Relaxed surfaces of Ba2Pb (P63/mmc)

Miller indices refer to the conventional cell with roughly a = 6.0 Å, c = 8.2 Å. A slab's termination, or an adsorbate's site, needn't be the most stable one. Unless it was free, the lattice is the bulk crystal's, which may come from another functional.

A (0001) slab (16 Ba and 8 Pb atoms), relaxed in r2SCAN with the first 10 atoms held:
24
Lattice="6.0368 0 0 0 10.456 0 0 0 32.1629" pbc="T T F"
Ba 3.018 1.743 14.036
Pb 0 3.485 14.036
Ba 0 6.971 14.036
Pb 3.018 8.713 14.036
Ba 0 0 16.081
Ba 3.018 5.228 16.081
Pb 3.018 1.743 18.127
Ba 0 3.485 18.127
Pb 0 6.971 18.127
Ba 3.018 8.713 18.127
Ba 0 9.823 7.973
Ba 0 3.743 8.874
Pb 3.018 1.546 9.555
Pb 0 6.966 10.074
Ba 3.018 8.555 10.56
Ba 3.018 4.862 11.57
Ba 0 0.498 11.811
Ba 3.018 4.73 20.352
Ba 0 0.366 20.593
Ba 0 7.129 21.603
Pb 3.018 8.718 22.089
Pb 0 3.682 22.608
Ba 3.018 1.485 23.289
Ba 3.018 5.861 24.19

A (0001) slab (8 Ba and 4 Pb atoms), relaxed in r2SCAN with the first 6 atoms held:
12
Lattice="6.0368 0 0 -3.0184 5.228 0 0 0 30.1176" pbc="T T F"
Ba 0 0 11.991
Ba 3.018 1.743 14.036
Pb 0 3.485 14.036
Ba 0 0 16.081
Pb 3.018 1.743 18.127
Ba 0 3.485 18.127
Ba 0 0 7.728
Pb 3.018 1.743 9.57
Ba 0 3.485 10.254
Ba 0 0 20.377
Pb 0 3.485 21.74
Ba 3.018 1.743 22.464

A (11-22) slab (20 Ba and 10 Pb atoms), relaxed in r2SCAN with the first 8 atoms held:
30
Lattice="10.1676 0 0 0 10.456 0 0 0 27.944" pbc="T T F"
Ba 9.875 0 12.758
Ba 4.791 5.228 12.758
Pb 6.437 1.743 13.972
Pb 1.353 3.485 13.972
Ba 1.353 6.971 13.972
Ba 6.437 8.713 13.972
Ba 2.999 0 15.186
Ba 8.083 5.228 15.186
Ba 2.819 1.545 7.664
Ba 5.697 6.731 9.142
Ba 0.6 8.537 9.307
Pb 0 1.442 9.547
Pb 4.839 3.475 9.545
Ba 6.667 0.259 10.109
Ba 1.436 4.673 10.405
Ba 8.105 3.607 11.384
Pb 3.454 8.411 11.372
Pb 8.426 7.127 11.501
Ba 3.296 1.46 11.835
Ba 9.578 1.46 16.109
Pb 4.448 7.127 16.443
Ba 4.77 3.607 16.56
Pb 9.42 8.411 16.572
Ba 1.27 4.673 17.539
Ba 6.207 0.259 17.834
Pb 2.707 1.442 18.397
Pb 8.035 3.475 18.399
Ba 2.107 8.537 18.637
Ba 7.177 6.731 18.802
Ba 10.056 1.545 20.28

A (11-24) slab (28 Ba and 14 Pb atoms), relaxed in r2SCAN with the first 18 atoms held:
42
Lattice="10.456 0 0 0 14.5845 0 0 0 25.9594" pbc="T T F"
Pb 1.743 0.943 11.286
Ba 8.713 0.943 11.286
Ba 0 4.59 11.286
Ba 1.743 8.236 11.286
Pb 8.713 8.236 11.286
Ba 0 11.882 11.286
Ba 5.228 2.091 12.98
Pb 3.485 5.737 12.98
Ba 6.971 5.737 12.98
Ba 5.228 9.383 12.98
Ba 3.485 13.029 12.98
Pb 6.971 13.029 12.98
Ba 1.743 3.238 14.673
Pb 8.713 3.238 14.673
Ba 0 6.884 14.673
Pb 1.743 10.53 14.673
Ba 8.713 10.53 14.673
Ba 0 14.177 14.673
Ba 9.662 2.289 7.689
Ba 0.794 9.581 7.689
Pb 1.388 5.977 8.224
Pb 9.068 13.269 8.224
Ba 8.491 6.389 8.319
Ba 1.965 13.682 8.319
Ba 4.615 7.069 9.179
Ba 5.842 14.361 9.179
Pb 6.964 3.522 9.68
Pb 3.492 10.814 9.68
Ba 3.454 3.553 9.751
Ba 7.002 10.845 9.751
Ba 7.002 0.629 16.208
Ba 3.454 7.921 16.208
Pb 3.492 0.66 16.279
Pb 6.964 7.952 16.279
Ba 4.615 4.405 16.781
Ba 5.842 11.697 16.781
Ba 8.491 5.084 17.641
Ba 1.965 12.377 17.641
Pb 1.388 5.497 17.735
Pb 9.068 12.789 17.735
Ba 0.794 1.893 18.271
Ba 9.662 9.185 18.271

A (10-11) slab (32 Ba and 16 Pb atoms), relaxed in r2SCAN with the first 26 atoms held:
48
Lattice="10.1676 0 0 -3.5842 11.5293 0 0 0 33.4216" pbc="T T F"
Ba 6.583 2.047 12.305
Ba 4.791 7.811 12.305
Ba 3.145 4.139 12.673
Ba 1.353 9.903 12.673
Pb 3.145 0.978 14.141
Pb 1.353 6.742 14.141
Ba -0.293 3.07 14.508
Ba -2.085 8.835 14.508
Pb 6.437 5.162 14.875
Pb 4.645 10.927 14.875
Ba 6.437 2.001 16.344
Ba 4.645 7.766 16.344
Ba 2.999 4.093 16.711
Ba 1.207 9.858 16.711
Ba 1.353 0.421 17.078
Ba -0.439 6.185 17.078
Pb -0.439 3.024 18.546
Pb -2.231 8.789 18.546
Ba 6.291 5.117 18.913
Ba 4.499 10.881 18.913
Pb 4.645 1.444 19.281
Pb 2.853 7.209 19.281
Ba 2.853 4.048 20.749
Ba 1.061 9.812 20.749
Ba 1.207 0.375 21.116
Ba -0.585 6.14 21.116
Ba 7.363 2.935 8.433
Ba 10.032 0.091 8.5
Ba 5.761 7.8 8.462
Ba 1.431 6.542 9.702
Ba 3.537 0.918 9.816
Pb 4.96 4.821 9.845
Pb 3.407 10.7 9.778
Pb -1.761 9.089 10.411
Pb 0.084 3.134 10.45
Ba 8.359 5.812 11.865
Ba 0.106 0.059 12.156
Ba 7.684 2.363 21.266
Ba 6.014 8.139 21.556
Pb 5.967 4.862 23.01
Pb 4.122 10.818 22.971
Ba 4.253 1.503 23.606
Pb 0.799 3.251 23.643
Pb -0.754 9.13 23.577
Ba 2.775 7.41 23.719
Ba 7.926 2.331 24.922
Ba -1.554 6.152 24.96
Ba -3.156 11.016 24.988

A (11-23) slab (48 Ba and 24 Pb atoms), relaxed in r2SCAN with the first 26 atoms held:
72
Lattice="13.2765 0 0 5.0417 19.2225 0 0 0 27.9413" pbc="T T F"
Ba 7.563 8.927 11.947
Ba 16.722 18.539 11.947
Ba 4.93 5.904 12.453
Pb 3.557 9.107 12.453
Ba 14.089 15.515 12.453
Pb 12.716 18.719 12.453
Ba 14.201 6.084 12.959
Ba 10.083 15.695 12.959
Pb 11.568 3.06 13.465
Ba 10.195 6.264 13.465
Pb 7.451 12.671 13.465
Ba 6.078 15.875 13.465
Ba 7.563 3.24 13.971
Ba 3.445 12.851 13.971
Ba 4.93 0.216 14.477
Pb 3.557 3.42 14.477
Ba 14.089 9.827 14.477
Pb 12.716 13.031 14.477
Ba 0.924 0.396 14.982
Ba 10.083 10.007 14.982
Ba 10.195 0.576 15.488
Pb 7.451 6.983 15.488
Ba 6.078 10.187 15.488
Pb 16.61 16.595 15.488
Ba 3.445 7.163 15.994
Ba 12.604 16.775 15.994
Ba 9.662 12.811 7.402
Ba 1.651 2.06 7.605
Ba 5.622 7.133 8.648
Pb 7.738 10.255 8.595
Ba 14.728 16.693 8.618
Pb 12.036 0.739 8.784
Ba 9.985 7.809 8.791
Ba 5.942 17.008 9.068
Pb 11.749 14.578 9.536
Pb 2.353 4.874 9.603
Ba 14.763 8.197 9.717
Ba 10.583 17.793 9.665
Ba 11.838 4.325 9.837
Ba 9.116 1.921 10.447
Ba 5.382 11.938 10.493
Pb 7.924 5.263 10.556
Pb 16.894 14.909 10.652
Ba 4.844 2.506 10.779
Ba 13.96 12.084 10.779
Ba 10.104 11.935 11.321
Pb 11.862 8.808 11.575
Pb 7.773 18.466 11.641
Ba 1.208 2.301 11.759
Ba 9.799 13.79 16.183
Pb 8.276 16.847 16.301
Pb 12.422 7.283 16.366
Ba 14.18 4.156 16.62
Ba 10.324 4.007 17.163
Ba 6.163 13.585 17.162
Pb 7.39 1.182 17.289
Ba 5.626 4.153 17.448
Pb 3.084 10.828 17.385
Ba 15.168 14.17 17.495
Ba 12.447 11.766 18.104
Ba 9.521 7.894 18.225
Pb 8.654 11.217 18.339
Ba 5.467 17.52 18.276
Pb 12.535 1.512 18.405
Ba 10.108 18.305 18.873
Ba 14.299 8.281 19.15
Pb 12.248 15.352 19.157
Pb 3.269 5.836 19.346
Ba 5.386 8.957 19.293
Ba 14.598 18.621 19.324
Ba 9.356 14.031 20.336
Ba 1.346 3.28 20.54
